Relaxed crystal structures

RhB (F-43m), relaxed in HSE06+D3:
{"group": "F-43m", "cell": {"a": 4.566}, "sites": [["B", "4a", 0, 0, 0], ["Rh", "4c", 0.25, 0.25, 0.25]]}
